Relaxed structures: Hf2Ni12P7

In Hf2Ni12P7, one Hf atom in 4 (15-fold site) was replaced by Ti or Ta. All runs used one cell of 42 atoms, in which the atoms and the lattice relaxed.

Hf2Ni12P7 (P-6), relaxed in r2SCAN+SOC:
{"group": "P-6", "cell": {"a": 8.93, "c": 3.548}, "sites": [["Hf", "1a", 0, 0, 0], ["Hf", "1d", "1/3", "2/3", 0.5], ["Ni", "3j", 0.1017, 0.3968, 0], ["Ni", "3j", 0.3896, 0.214, 0], ["Ni", "3k", 0.0543, 0.7705, 0.5], ["Ni", "3k", 0.5385, 0.1138, 0.5], ["P", "1e", "2/3", "1/3", 0], ["P", "3j", 0.08, 0.6273, 0], ["P", "3k", 0.2554, 0.0426, 0.5]]}

Ti substituting for Hf (15-fold site) in Hf2Ni12P7 (P-6), 1 in 4, relaxed in r2SCAN:
{"group": "P-6", "cell": {"a": 8.926, "c": 7.062}, "sites": [["Hf", "1e", "2/3", "1/3", 0], ["Hf", "2g", 0, 0, 0.2491], ["Ni", "3j", 0.1137, 0.5378, 0], ["Ni", "3j", 0.2863, 0.2305, 0], ["Ni", "3k", 0.1144, 0.5384, 0.5], ["Ni", "3k", 0.2834, 0.2288, 0.5], ["Ni", "6l", 0.174, 0.7842, 0.2497], ["Ni", "6l", 0.3964, 0.1007, 0.2512], ["P", "2h", "1/3", "2/3", 0.2493], ["P", "3j", 0.0429, 0.2555, 0], ["P", "3k", 0.0436, 0.2555, 0.5], ["P", "6l", 0.4551, 0.3718, 0.2533], ["Ti", "1f", "2/3", "1/3", 0.5]]}

Ti substituting for Hf (15-fold site) in Hf2Ni12P7 (P-6), 1 in 4, relaxed in PBEsol:
{"group": "P-6", "cell": {"a": 8.892, "c": 7.029}, "sites": [["Hf", "1e", "2/3", "1/3", 0], ["Hf", "2g", 0, 0, 0.249], ["Ni", "3j", 0.113, 0.5379, 0], ["Ni", "3j", 0.2871, 0.2318, 0], ["Ni", "3k", 0.1137, 0.5385, 0.5], ["Ni", "3k", 0.2839, 0.2299, 0.5], ["Ni", "6l", 0.1745, 0.785, 0.2497], ["Ni", "6l", 0.3951, 0.1013, 0.2512], ["P", "2h", "1/3", "2/3", 0.2492], ["P", "3j", 0.0422, 0.2549, 0], ["P", "3k", 0.043, 0.255, 0.5], ["P", "6l", 0.4558, 0.3735, 0.2535], ["Ti", "1f", "2/3", "1/3", 0.5]]}

Ti substituting for Hf (15-fold site) in Hf2Ni12P7 (P-6), 1 in 4, relaxed in r2SCAN+SOC:
{"group": "P-6", "cell": {"a": 8.927, "c": 7.06}, "sites": [["Hf", "1d", "1/3", "2/3", 0.5], ["Hf", "2g", 0, 0, 0.251], ["Ni", "3j", 0.0545, 0.7715, 0], ["Ni", "3j", 0.5383, 0.1142, 0], ["Ni", "3k", 0.0557, 0.7696, 0.5], ["Ni", "3k", 0.538, 0.1139, 0.5], ["Ni", "6l", 0.1008, 0.3966, 0.2489], ["Ni", "6l", 0.3898, 0.2157, 0.2502], ["P", "2i", "2/3", "1/3", 0.2507], ["P", "3j", 0.2555, 0.0436, 0], ["P", "3k", 0.2555, 0.0428, 0.5], ["P", "6l", 0.0834, 0.6283, 0.2466], ["Ti", "1c", "1/3", "2/3", 0]]}

Ti substituting for Hf (15-fold site) in Hf2Ni12P7 (P-6), 1 in 4, relaxed in HSE06:
{"group": "P-6", "cell": {"a": 8.911, "c": 7.025}, "sites": [["Hf", "1e", "2/3", "1/3", 0], ["Hf", "2g", 0, 0, 0.249], ["Ni", "3j", 0.1132, 0.539, 0], ["Ni", "3j", 0.2843, 0.2292, 0], ["Ni", "3k", 0.1132, 0.5395, 0.5], ["Ni", "3k", 0.2812, 0.2274, 0.5], ["Ni", "6l", 0.1757, 0.7843, 0.2498], ["Ni", "6l", 0.3979, 0.1007, 0.2521], ["P", "2h", "1/3", "2/3", 0.2492], ["P", "3j", 0.0427, 0.2558, 0], ["P", "3k", 0.0439, 0.2557, 0.5], ["P", "6l", 0.4542, 0.3706, 0.2538], ["Ti", "1f", "2/3", "1/3", 0.5]]}

Ta substituting for Hf (15-fold site) in Hf2Ni12P7 (P-6), 1 in 4, relaxed in r2SCAN:
{"group": "P-6", "cell": {"a": 8.936, "c": 7.048}, "sites": [["Hf", "1e", "2/3", "1/3", 0], ["Hf", "2g", 0, 0, 0.249], ["Ni", "3j", 0.1168, 0.5382, 0], ["Ni", "3j", 0.2878, 0.2298, 0], ["Ni", "3k", 0.1185, 0.5387, 0.5], ["Ni", "3k", 0.2865, 0.2278, 0.5], ["Ni", "6l", 0.1719, 0.7824, 0.2499], ["Ni", "6l", 0.396, 0.0984, 0.2521], ["P", "2h", "1/3", "2/3", 0.2494], ["P", "3j", 0.0439, 0.2558, 0], ["P", "3k", 0.0466, 0.2556, 0.5], ["P", "6l", 0.4554, 0.3711, 0.2529], ["Ta", "1f", "2/3", "1/3", 0.5]]}

Ta substituting for Hf (15-fold site) in Hf2Ni12P7 (P-6), 1 in 4, relaxed in PBEsol:
{"group": "P-6", "cell": {"a": 8.9, "c": 7.021}, "sites": [["Hf", "1d", "1/3", "2/3", 0.5], ["Hf", "2g", 0, 0, 0.251], ["Ni", "3j", 0.0574, 0.7706, 0], ["Ni", "3j", 0.5389, 0.1171, 0], ["Ni", "3k", 0.0569, 0.7687, 0.5], ["Ni", "3k", 0.538, 0.1148, 0.5], ["Ni", "6l", 0.0993, 0.3945, 0.248], ["Ni", "6l", 0.3893, 0.2164, 0.2502], ["P", "2i", "2/3", "1/3", 0.2508], ["P", "3j", 0.255, 0.0455, 0], ["P", "3k", 0.2551, 0.043, 0.5], ["P", "6l", 0.0829, 0.6269, 0.2472], ["Ta", "1c", "1/3", "2/3", 0]]}

Ta substituting for Hf (15-fold site) in Hf2Ni12P7 (P-6), 1 in 4, relaxed in r2SCAN+SOC:
{"group": "P-6", "cell": {"a": 8.937, "c": 7.046}, "sites": [["Hf", "1e", "2/3", "1/3", 0], ["Hf", "2g", 0, 0, 0.2489], ["Ni", "3j", 0.1168, 0.5382, 0], ["Ni", "3j", 0.2876, 0.2297, 0], ["Ni", "3k", 0.1186, 0.5388, 0.5], ["Ni", "3k", 0.2864, 0.2277, 0.5], ["Ni", "6l", 0.172, 0.7825, 0.2499], ["Ni", "6l", 0.3962, 0.0984, 0.2521], ["P", "2h", "1/3", "2/3", 0.2494], ["P", "3j", 0.0439, 0.2558, 0], ["P", "3k", 0.0466, 0.2555, 0.5], ["P", "6l", 0.4554, 0.371, 0.2528], ["Ta", "1f", "2/3", "1/3", 0.5]]}

Ta substituting for Hf (15-fold site) in Hf2Ni12P7 (P-6), 1 in 4, relaxed in HSE06:
{"group": "P-6", "cell": {"a": 8.923, "c": 7.011}, "sites": [["Hf", "1d", "1/3", "2/3", 0.5], ["Hf", "2g", 0, 0, 0.2512], ["Ni", "3j", 0.0581, 0.7738, 0], ["Ni", "3j", 0.5394, 0.1161, 0], ["Ni", "3k", 0.0571, 0.7716, 0.5], ["Ni", "3k", 0.5391, 0.1152, 0.5], ["Ni", "6l", 0.0982, 0.3974, 0.2477], ["Ni", "6l", 0.3913, 0.2177, 0.2499], ["P", "2i", "2/3", "1/3", 0.2506], ["P", "3j", 0.2557, 0.0471, 0], ["P", "3k", 0.2561, 0.0437, 0.5], ["P", "6l", 0.0845, 0.6301, 0.2468], ["Ta", "1c", "1/3", "2/3", 0]]}
